Relaxed structures: V(110) on BeO(11−20) (wurtzite structure)

The metal film is strained to fit the substrate, and the learned potential PET-MAD placed it. DFT then relaxed the substrate's upper half and the film's two nearest planes, with the rest of the film rigid.

The interface (42 Be, 42 O and 40 V atoms), relaxed in r2SCAN+rVV10:
124
Lattice="-4.6535 4.3624 0 -4.6535 -8.7249 0 0 0 27.6089" pbc="T T F"
O -6.225 -3.795 5.5
O -7.735 -1.614 5.502
O -3.082 -1.614 5.502
O -6.225 0.567 5.5
O -1.571 0.567 5.5
O -3.082 2.748 5.502
Be -6.371 -6.655 5.68
Be -7.588 -4.474 5.682
Be -2.934 -4.474 5.682
Be -6.371 -2.292 5.68
Be -1.718 -2.292 5.68
Be -2.934 -0.111 5.682
Be -3.893 -6.544 6.768
O -5.433 -6.011 6.801
Be -5.413 -4.362 6.768
O -8.527 -3.829 6.801
O -3.874 -3.829 6.801
Be -3.893 -2.181 6.768
O -5.433 -1.648 6.801
Be -5.413 0 6.768
Be -0.759 0 6.768
O -3.874 0.533 6.801
Be -3.893 2.181 6.768
O -5.433 2.714 6.801
Be -6.208 -6.552 8.177
Be -7.752 -4.371 8.178
Be -3.098 -4.371 8.178
O -6.198 -3.835 8.163
Be -6.208 -2.189 8.177
Be -1.554 -2.189 8.177
O -7.762 -1.654 8.164
O -3.108 -1.654 8.164
Be -3.098 -0.008 8.178
O -6.198 0.528 8.163
O -1.545 0.527 8.163
O -3.108 2.708 8.164
Be -3.878 -6.549 9.509
O -5.429 -6.015 9.509
Be -5.429 -4.368 9.509
O -8.531 -3.834 9.509
O -3.878 -3.834 9.509
Be -3.878 -2.186 9.509
O -5.429 -1.653 9.509
Be -5.429 -0.005 9.509
Be -0.775 -0.005 9.509
O -3.878 0.529 9.509
Be -3.878 2.176 9.509
O -5.429 2.71 9.509
Be -6.212 -6.553 10.826
Be -7.756 -4.368 10.849
Be -3.096 -4.359 10.85
O -6.205 -3.827 10.841
Be -3.1 -0.012 10.847
O -3.111 2.708 10.843
Be -6.201 -2.184 10.861
Be -1.562 -2.186 10.855
O -3.111 -1.653 10.883
O -7.75 -1.648 10.854
O -6.196 0.524 10.858
O -1.552 0.528 10.854
O -5.408 -5.992 12.142
Be -3.886 -6.557 12.194
Be -5.414 -4.365 12.169
O -8.541 -3.832 12.203
O -3.882 -3.801 12.206
Be -5.416 -0.029 12.219
Be -0.764 0.014 12.22
O -3.882 0.52 12.195
Be -3.916 2.154 12.174
O -5.445 2.728 12.214
Be -3.884 -2.155 12.284
O -5.433 -1.668 12.259
Be -6.245 -6.503 13.384
O -6.265 -3.898 13.448
O -3.107 2.687 13.432
Be -7.779 -4.452 13.497
Be -3.061 -4.393 13.451
Be -6.272 -2.291 13.543
Be -1.588 -2.212 13.495
O -7.75 -1.614 13.48
Be -3.015 0.058 13.487
O -6.241 0.567 13.467
O -1.532 0.647 13.501
O -3.067 -1.561 13.65
V -3.679 -5.783 15.414
V -5.861 -4.426 15.356
V -5.89 0.504 15.447
V -3.458 2.314 15.406
V -5.777 -7.597 15.53
V -3.697 -2.972 15.661
V -3.644 -0.389 15.833
V -8.186 -3.915 16.045
V -1.153 -1.438 15.966
V -5.997 -1.91 16.126
V -4.768 -6.511 17.802
V -6.997 -5.651 17.76
V -4.758 -3.888 17.787
V -2.44 -2.177 17.812
V -7.149 -0.355 17.826
V -2.386 0.49 17.773
V -4.703 1.35 17.806
V -4.714 -1.219 17.894
V -4.741 3.919 17.888
V -7.081 -2.999 17.952
V -5.906 -7.378 19.963
V -3.58 -5.633 19.963
V -5.906 -4.761 19.963
V -8.233 -3.888 19.963
V -3.58 -3.016 19.963
V -5.906 -2.143 19.963
V -1.253 -1.271 19.963
V -3.58 -0.398 19.963
V -5.906 0.474 19.963
V -3.579 2.219 19.963
V -4.743 -6.506 22.067
V -7.07 -5.633 22.067
V -4.743 -3.888 22.067
V -7.07 -3.016 22.067
V -2.416 -2.143 22.067
V -4.743 -1.271 22.067
V -7.07 -0.398 22.067
V -2.416 0.474 22.067
V -4.743 1.347 22.067
V -4.743 3.964 22.067

The substrate's slab alone (42 Be and 42 O atoms), relaxed in r2SCAN+rVV10:
84
Lattice="-4.6535 4.3624 0 -4.6535 -8.7249 0 0 0 27.6089" pbc="T T F"
O -6.225 -3.795 5.5
O -7.735 -1.614 5.502
O -3.082 -1.614 5.502
O -6.225 0.567 5.5
O -1.571 0.567 5.5
O -3.082 2.748 5.502
Be -6.371 -6.655 5.68
Be -7.588 -4.474 5.682
Be -2.934 -4.474 5.682
Be -6.371 -2.292 5.68
Be -1.718 -2.292 5.68
Be -2.934 -0.111 5.682
Be -3.893 -6.544 6.768
O -5.433 -6.011 6.801
Be -5.413 -4.362 6.768
O -8.527 -3.829 6.801
O -3.874 -3.829 6.801
Be -3.893 -2.181 6.768
O -5.433 -1.648 6.801
Be -5.413 0 6.768
Be -0.759 0 6.768
O -3.874 0.533 6.801
Be -3.893 2.181 6.768
O -5.433 2.714 6.801
Be -6.208 -6.552 8.177
Be -7.752 -4.371 8.178
Be -3.098 -4.371 8.178
O -6.198 -3.835 8.163
Be -6.208 -2.189 8.177
Be -1.554 -2.189 8.177
O -7.762 -1.654 8.164
O -3.108 -1.654 8.164
Be -3.098 -0.008 8.178
O -6.198 0.528 8.163
O -1.545 0.527 8.163
O -3.108 2.708 8.164
Be -3.878 -6.549 9.509
O -5.429 -6.015 9.509
Be -5.429 -4.368 9.509
O -8.531 -3.834 9.509
O -3.878 -3.834 9.509
Be -3.878 -2.186 9.509
O -5.429 -1.653 9.509
Be -5.429 -0.005 9.509
Be -0.775 -0.005 9.509
O -3.878 0.529 9.509
Be -3.878 2.176 9.509
O -5.429 2.71 9.509
Be -6.208 -6.551 10.84
Be -7.752 -4.37 10.841
Be -3.099 -4.37 10.841
Be -6.208 -2.189 10.84
Be -1.555 -2.189 10.84
Be -3.099 -0.008 10.841
O -6.198 -3.835 10.855
O -7.762 -1.654 10.855
O -3.108 -1.654 10.855
O -6.198 0.527 10.855
O -1.545 0.527 10.855
O -3.108 2.708 10.855
Be -3.893 -6.544 12.25
O -5.433 -6.011 12.217
Be -5.414 -4.363 12.25
O -8.528 -3.83 12.217
O -3.874 -3.83 12.217
Be -3.893 -2.182 12.25
O -5.433 -1.649 12.217
Be -5.414 -0.001 12.25
Be -0.76 -0.001 12.25
O -3.874 0.533 12.217
Be -3.893 2.18 12.25
O -5.433 2.714 12.217
Be -6.373 -6.657 13.334
Be -7.586 -4.476 13.334
Be -2.933 -4.476 13.334
Be -6.373 -2.294 13.334
Be -1.719 -2.294 13.334
Be -2.932 -0.113 13.334
O -6.225 -3.796 13.516
O -7.735 -1.614 13.517
O -3.082 -1.614 13.517
O -6.225 0.566 13.516
O -1.572 0.566 13.516
O -3.082 2.748 13.517

The strained film alone (40 V atoms), relaxed in r2SCAN+rVV10:
40
Lattice="-4.6535 4.3624 0 -4.6535 -8.7249 0 0 0 27.6089" pbc="T T F"
V -5.373 -7.071 15.852
V -3.047 -5.326 15.852
V -5.373 -4.453 15.852
V -7.7 -3.581 15.852
V -3.047 -2.708 15.852
V -5.373 -1.836 15.852
V -0.72 -0.963 15.852
V -3.047 -0.091 15.852
V -5.373 0.782 15.852
V -3.047 2.527 15.852
V -4.212 -6.2 17.892
V -6.538 -5.328 17.892
V -8.865 -4.455 17.892
V -4.212 -3.583 17.892
V -6.538 -2.71 17.892
V -1.885 -1.838 17.892
V -4.212 -0.965 17.892
V -6.538 -0.093 17.892
V -1.885 0.78 17.892
V -4.212 1.652 17.892
V -5.376 -7.074 20.014
V -3.049 -5.329 20.014
V -5.376 -4.457 20.014
V -7.703 -3.584 20.014
V -3.049 -2.712 20.014
V -5.376 -1.84 20.014
V -0.723 -0.967 20.014
V -3.049 -0.095 20.014
V -5.376 0.778 20.014
V -3.049 2.523 20.014
V -4.213 -6.202 22.118
V -6.54 -5.329 22.118
V -8.866 -4.457 22.118
V -4.213 -3.584 22.118
V -6.54 -2.712 22.118
V -1.886 -1.839 22.118
V -4.213 -0.967 22.118
V -6.54 -0.094 22.118
V -1.886 0.778 22.118
V -4.213 1.651 22.118
